Relaxed structures: Cmc21 Bi2SiO5(100) on P42/nmc ZrO2(100)

2 cells of Bi2SiO5(100) on 3 of ZrO2(100), with [001] along [001]; the film is strained by −1.3% and −2.1% in the plane and +1.6% along its normal. The learned potential PET-MAD placed the film on the substrate, for up to three pairs of terminations. DFT then relaxed up to 6 Å on each side of the interface, with the rest of the substrate held and the rest of the film rigid, and the same atoms of each slab alone.

The interface (24 Bi, 126 O, 12 Si and 33 Zr atoms), relaxed in r2SCAN+rVV10:
195
Lattice="0 5.2012 0 -10.7875 0 0 0 0 56" pbc="T T F"
O -8.991 0.977 6.756
O -5.395 0.977 6.756
O -1.799 0.977 6.756
O -8.99 3.428 6.811
O -5.395 3.428 6.811
O -1.799 3.428 6.811
Zr -7.192 2.107 7.095
Zr -3.596 2.107 7.095
Zr 0 2.107 7.095
Zr -8.989 4.759 8.361
Zr -5.393 4.759 8.361
Zr -1.797 4.759 8.361
O -10.786 0.749 8.614
O -7.19 0.749 8.614
O -3.594 0.749 8.614
O -7.193 3.389 8.648
O -3.597 3.389 8.648
O -0.001 3.389 8.648
O -8.992 4.185 10.424
O -5.396 4.185 10.424
O -1.8 4.185 10.424
O -8.989 1.598 10.579
O -5.393 1.598 10.579
O -1.797 1.598 10.579
Zr -10.785 2.546 10.582
Zr -7.189 2.546 10.582
Zr -3.593 2.546 10.582
Zr -8.99 0 12.266
Zr -5.394 0 12.266
Zr -1.798 0 12.266
O -7.192 1.041 12.266
O -3.596 1.041 12.266
O 0 1.041 12.266
O -7.192 3.642 12.266
O -3.596 3.642 12.266
O 0 3.642 12.266
O -8.99 1.559 14.064
O -5.394 1.559 14.064
O -1.798 1.559 14.064
Zr -7.192 2.601 14.064
Zr -3.596 2.601 14.064
Zr 0 2.601 14.064
O -8.99 4.16 14.064
O -5.394 4.16 14.064
O -1.798 4.16 14.064
Zr -8.99 0 15.862
Zr -5.394 0 15.862
Zr -1.798 0 15.862
O -7.192 1.041 15.862
O -3.596 1.041 15.862
O 0 1.041 15.862
O -7.192 3.642 15.862
O -3.596 3.642 15.862
O 0 3.642 15.862
O -8.99 1.559 17.66
O -5.394 1.559 17.66
O -1.798 1.559 17.66
Zr -7.192 2.601 17.66
Zr -3.596 2.601 17.66
Zr 0 2.601 17.66
O -8.99 4.16 17.66
O -5.394 4.16 17.66
O -1.798 4.16 17.66
Zr -8.99 0 19.458
Zr -5.394 0 19.458
Zr -1.798 0 19.458
O -7.192 1.041 19.458
O -3.596 1.041 19.458
O 0 1.041 19.458
O -7.192 3.642 19.458
O -3.596 3.642 19.458
O 0 3.642 19.458
O -1.791 1.489 21.189
Zr -3.594 2.563 21.228
Zr -0.067 2.609 21.231
O -1.824 4.082 21.239
O -5.356 1.586 21.279
Zr -7.193 2.706 21.341
O -5.518 4.202 21.266
O -8.791 4.266 21.254
O -9.082 1.631 21.412
O -3.723 3.725 22.939
O -10.65 3.883 22.858
O -7.122 1.103 22.982
Zr -1.825 5.038 23.027
Zr -5.368 0.017 23.117
Zr -9.016 0.142 23.101
O -3.467 1.12 23.131
O -7.184 3.749 23.227
O -0.298 1.202 23.343
O -8.931 1.737 24.533
O -1.78 3.655 24.54
O -5.373 1.489 24.841
Zr -3.605 2.647 24.791
Zr -10.652 2.812 24.756
Zr -7.119 2.502 24.896
O -5.187 4.101 24.975
O -9.291 4.395 24.979
O -2.864 0.998 25.871
O -7.355 0.977 26.595
O -0.054 2.738 26.681
O -7.424 3.487 26.71
Bi -4.51 0.025 26.767
O -3.422 3.38 26.78
Bi -8.955 4.917 27.07
Bi -1.897 2.374 27.966
Bi -6.936 2.243 28.383
O -3.79 1.607 29.016
O -8.885 1.767 28.986
O -1.873 4.227 29.095
O -7.291 4.356 29.24
O -0.192 0.759 30.188
Si -9.781 1.881 30.341
O -10.502 3.349 30.328
Si -4.423 1.884 30.448
O -5.171 3.369 30.441
Si -0.915 4.482 30.366
Si -6.36 4.512 30.545
O -5.683 0.8 30.565
O -9.01 1.687 31.741
O -3.588 1.772 31.815
O -1.596 4.419 31.833
O -7.058 4.326 31.979
Bi -9.243 4.636 32.943
Bi -3.849 4.636 32.943
Bi -6.809 2.025 32.958
Bi -1.415 2.025 32.958
O -7.993 0.648 34.245
O -2.599 0.648 34.245
O -8.079 3.247 34.242
O -2.686 3.247 34.242
O -10.687 0.646 34.286
O -5.293 0.646 34.286
O -10.777 3.247 34.289
O -5.383 3.247 34.289
Bi -9.505 2.027 35.57
Bi -4.112 2.027 35.57
Bi -6.55 4.633 35.583
Bi -1.157 4.633 35.583
O -6.269 1.695 36.703
O -0.875 1.695 36.703
O -9.8 4.304 36.706
O -4.406 4.304 36.706
O -8.223 0.663 38.107
O -2.829 0.663 38.107
Si -7.051 1.828 38.102
Si -1.657 1.828 38.102
O -7.842 3.27 38.107
O -2.448 3.27 38.107
Si -9.023 4.424 38.107
Si -3.63 4.424 38.107
O -6.266 1.694 39.499
O -0.872 1.694 39.499
O -9.801 4.301 39.508
O -4.408 4.301 39.508
Bi -9.505 2.025 40.643
Bi -4.112 2.025 40.643
Bi -6.546 4.636 40.627
Bi -1.152 4.636 40.627
O -10.69 0.648 41.93
O -5.296 0.648 41.93
O -10.776 3.247 41.926
O -5.383 3.247 41.926
O -7.99 0.646 41.97
O -2.596 0.646 41.97
O -8.08 3.247 41.973
O -2.687 3.247 41.973
Bi -6.808 2.027 43.255
Bi -1.415 2.027 43.255
Bi -9.247 4.633 43.268
Bi -3.853 4.633 43.268
O -9.274 1.805 44.272
O -3.881 1.805 44.272
O -6.816 4.416 44.27
O -1.423 4.416 44.27
Si -9.767 1.877 45.807
Si -4.373 1.877 45.807
Si -6.325 4.479 45.806
Si -0.931 4.479 45.806
O -5.568 0.732 46.075
O -0.174 0.732 46.075
O -10.524 3.333 46.066
O -5.13 3.333 46.066
O -8.588 1.576 46.86
O -3.194 1.576 46.86
O -7.506 4.175 46.857
O -2.112 4.175 46.857
Bi -7.025 2.224 48.357
Bi -1.631 2.224 48.357
Bi -9.064 4.824 48.363
Bi -3.67 4.824 48.363
O -7.411 0.404 49.279
O -2.018 0.404 49.279
O -8.675 3.002 49.281
O -3.282 3.002 49.281

The strained slab of Cmc21 Bi2SiO5(100) alone (24 Bi, 60 O and 12 Si atoms), relaxed in r2SCAN+rVV10:
96
Lattice="0 5.2012 0 -10.7875 0 0 0 0 35.84" pbc="T T F"
O -7.387 0.438 6.763
O -1.994 0.439 6.762
O -8.661 3.04 6.758
O -3.268 3.041 6.758
Bi -7 2.272 7.66
Bi -1.606 2.273 7.66
Bi -9.052 4.872 7.658
Bi -3.659 4.873 7.658
O -8.568 1.622 9.166
O -3.173 1.622 9.166
O -7.492 4.22 9.172
O -2.099 4.22 9.172
O -5.529 0.751 9.967
O -0.135 0.751 9.966
O -10.529 3.352 9.976
O -5.135 3.352 9.976
Si -9.742 1.91 10.229
Si -4.348 1.91 10.229
Si -6.315 4.513 10.23
Si -0.922 4.513 10.23
O -9.24 1.848 11.762
O -3.846 1.848 11.763
O -6.816 4.463 11.765
O -1.423 4.463 11.765
Bi -6.789 2.051 12.773
Bi -1.396 2.051 12.773
Bi -9.224 4.662 12.757
Bi -3.83 4.662 12.757
O -10.667 0.671 14.1
O -7.974 0.674 14.06
O -5.274 0.671 14.1
O -2.58 0.674 14.06
O -10.758 3.273 14.103
O -8.06 3.273 14.056
O -5.364 3.273 14.103
O -2.667 3.273 14.056
Bi -9.486 2.053 15.385
Bi -4.092 2.053 15.385
Bi -6.531 4.659 15.397
Bi -1.137 4.659 15.397
O -6.25 1.72 16.517
O -0.856 1.72 16.517
O -9.781 4.33 16.52
O -4.387 4.33 16.52
O -8.204 0.688 17.921
O -2.81 0.688 17.921
Si -7.032 1.854 17.917
Si -1.638 1.854 17.917
O -7.823 3.296 17.922
O -2.429 3.296 17.922
Si -9.004 4.45 17.922
Si -3.611 4.45 17.922
O -6.247 1.72 19.314
O -0.853 1.72 19.314
O -9.782 4.327 19.322
O -4.389 4.327 19.322
Bi -6.527 4.662 20.442
Bi -1.133 4.662 20.442
Bi -9.486 2.051 20.458
Bi -4.093 2.051 20.458
O -10.671 0.674 21.745
O -5.277 0.674 21.745
O -10.757 3.273 21.741
O -5.364 3.273 21.741
O -7.971 0.671 21.785
O -2.577 0.671 21.785
O -8.061 3.273 21.788
O -2.667 3.273 21.788
Bi -6.789 2.053 23.069
Bi -1.395 2.053 23.069
Bi -9.228 4.659 23.082
Bi -3.834 4.659 23.082
O -9.255 1.83 24.086
O -3.861 1.83 24.086
O -6.797 4.442 24.084
O -1.403 4.442 24.084
Si -9.748 1.902 25.622
Si -4.354 1.902 25.622
Si -6.306 4.505 25.621
Si -0.912 4.505 25.621
O -5.549 0.757 25.889
O -0.155 0.757 25.889
O -10.505 3.359 25.881
O -5.111 3.359 25.881
O -8.569 1.602 26.674
O -3.175 1.602 26.674
O -7.487 4.201 26.671
O -2.093 4.201 26.671
Bi -7.006 2.249 28.171
Bi -1.612 2.249 28.171
Bi -9.045 4.849 28.177
Bi -3.651 4.849 28.177
O -7.392 0.43 29.093
O -1.998 0.43 29.093
O -8.656 3.028 29.095
O -3.263 3.028 29.095
